Relaxed structures from a DFT study of NH adsorbed on Al-terminated θ-CuAl2(001)

They can include metastable forms and reference structures, such as a clean host or a free molecule. Learned potentials proposed many of the starting structures, and made any amorphous part.

A slab (Al64Cu24HN), relaxed in rev-vdW-DF2 with the first 48 atoms held:
90
Lattice="12.0884 0 0 0 12.0884 0 0 0 22.5" pbc="T T F"
Al 3.979 0.957 6
Al 10.023 0.957 6
Al 0.957 2.065 6
Al 7.001 2.065 6
Al 5.088 3.979 6
Al 11.132 3.979 6
Al 2.065 5.088 6
Al 8.11 5.088 6
Al 3.979 7.001 6
Al 10.023 7.001 6
Al 0.957 8.11 6
Al 7.001 8.11 6
Al 5.088 10.023 6
Al 11.132 10.023 6
Al 2.065 11.132 6
Al 8.11 11.132 6
Cu 0 0 7.218
Cu 6.044 0 7.218
Cu 3.022 3.022 7.218
Cu 9.066 3.022 7.218
Cu 0 6.044 7.218
Cu 6.044 6.044 7.218
Cu 3.022 9.066 7.218
Cu 9.066 9.066 7.218
Al 2.065 0.957 8.435
Al 8.11 0.957 8.435
Al 5.088 2.065 8.435
Al 11.132 2.065 8.435
Al 0.957 3.979 8.435
Al 7.001 3.979 8.435
Al 3.979 5.088 8.435
Al 10.023 5.088 8.435
Al 2.065 7.001 8.435
Al 8.11 7.001 8.435
Al 5.088 8.11 8.435
Al 11.132 8.11 8.435
Al 0.957 10.023 8.435
Al 7.001 10.023 8.435
Al 3.979 11.132 8.435
Al 10.023 11.132 8.435
Cu 0 0 9.653
Cu 6.044 0 9.653
Cu 3.022 3.022 9.653
Cu 9.066 3.022 9.653
Cu 0 6.044 9.653
Cu 6.044 6.044 9.653
Cu 3.022 9.066 9.653
Cu 9.066 9.066 9.653
Al 10.003 0.931 10.807
Al 0.972 2.068 10.826
Al 6.999 2.085 10.787
Al 5.107 3.976 10.786
Al 11.165 3.956 10.771
Al 2.066 5.086 10.829
Al 8.104 5.082 10.837
Al 3.953 6.98 10.806
Al 9.993 6.971 10.842
Al 0.947 8.116 10.826
Al 6.979 8.141 10.771
Al 5.09 10.038 10.827
Al 11.139 10.013 10.826
Al 8.109 11.132 10.83
Al 2.086 11.152 10.804
Al 3.992 0.97 10.874
Cu 12.081 0.008 12.116
Cu 9.071 3.008 12.078
Cu 6.03 6.048 12.077
Cu 3.03 9.059 12.116
Cu 6.037 0.057 12.16
Cu 3.079 3.013 12.158
Cu 12.065 6.047 12.159
Cu 9.071 9.04 12.159
Al 2.086 0.921 13.116
Al 8.137 0.96 13.118
Al 11.154 2.097 13.09
Al 5.391 2.368 13.077
Al 0.949 3.934 13.115
Al 10.088 4.989 13.114
Al 3.983 5.112 13.118
Al 2.113 6.957 13.105
Al 7.997 7.077 13.124
Al 5.118 8.132 13.089
Al 11.229 8.206 13.089
Al 6.958 10.014 13.114
Al 0.985 10.051 13.13
Al 3.941 11.155 13.115
Al 9.981 11.177 13.105
Al 7.296 4.275 13.376
N 8.601 5.586 14.192
H 8.733 5.712 15.202

A slab (Al64Cu24HN), relaxed in rev-vdW-DF2 with the first 48 atoms held:
90
Lattice="12.0884 0 0 0 12.0884 0 0 0 22.5" pbc="T T F"
Al 3.979 0.957 6
Al 10.023 0.957 6
Al 0.957 2.065 6
Al 7.001 2.065 6
Al 5.088 3.979 6
Al 11.132 3.979 6
Al 2.065 5.088 6
Al 8.11 5.088 6
Al 3.979 7.001 6
Al 10.023 7.001 6
Al 0.957 8.11 6
Al 7.001 8.11 6
Al 5.088 10.023 6
Al 11.132 10.023 6
Al 2.065 11.132 6
Al 8.11 11.132 6
Cu 0 0 7.218
Cu 6.044 0 7.218
Cu 3.022 3.022 7.218
Cu 9.066 3.022 7.218
Cu 0 6.044 7.218
Cu 6.044 6.044 7.218
Cu 3.022 9.066 7.218
Cu 9.066 9.066 7.218
Al 2.065 0.957 8.435
Al 8.11 0.957 8.435
Al 5.088 2.065 8.435
Al 11.132 2.065 8.435
Al 0.957 3.979 8.435
Al 7.001 3.979 8.435
Al 3.979 5.088 8.435
Al 10.023 5.088 8.435
Al 2.065 7.001 8.435
Al 8.11 7.001 8.435
Al 5.088 8.11 8.435
Al 11.132 8.11 8.435
Al 0.957 10.023 8.435
Al 7.001 10.023 8.435
Al 3.979 11.132 8.435
Al 10.023 11.132 8.435
Cu 0 0 9.653
Cu 6.044 0 9.653
Cu 3.022 3.022 9.653
Cu 9.066 3.022 9.653
Cu 0 6.044 9.653
Cu 6.044 6.044 9.653
Cu 3.022 9.066 9.653
Cu 9.066 9.066 9.653
Al 3.971 0.941 10.787
Al 10.014 0.993 10.842
Al 0.941 2.094 10.817
Al 6.985 2.062 10.793
Al 5.089 3.961 10.802
Al 11.129 3.988 10.825
Al 2.087 5.099 10.791
Al 10.028 6.986 10.791
Al 0.97 8.1 10.844
Al 7.011 8.142 10.813
Al 5.109 10.008 10.771
Al 11.175 10.024 10.824
Al 2.066 11.14 10.823
Al 8.143 11.176 10.781
Al 8.105 5.084 10.864
Al 3.985 6.984 10.851
Cu 12.084 0.031 12.141
Cu 3.068 3.024 12.126
Cu 0.035 6.038 12.132
Cu 6.095 6.141 12.127
Cu 3.011 9.066 12.131
Cu 9.135 9.146 12.089
Cu 6.047 12.039 12.06
Cu 9.02 3.064 12.177
Al 5.205 8.347 13.045
Al 2.108 0.927 13.097
Al 11.185 2.166 13.107
Al 0.992 3.98 13.128
Al 9.995 5.158 13.108
Al 2.19 6.889 13.095
Al 8.253 7.113 13.092
Al 11.162 8.115 13.123
Al 0.905 9.993 13.116
Al 3.96 11.138 13.088
Al 9.927 11.297 13.069
Al 7.977 1.009 13.201
Al 4.96 1.792 13.227
Al 6.838 3.684 13.184
Al 7.131 10.117 13.159
Al 3.973 4.992 13.299
N 5.756 5.043 13.903
H 6.035 5.619 14.704
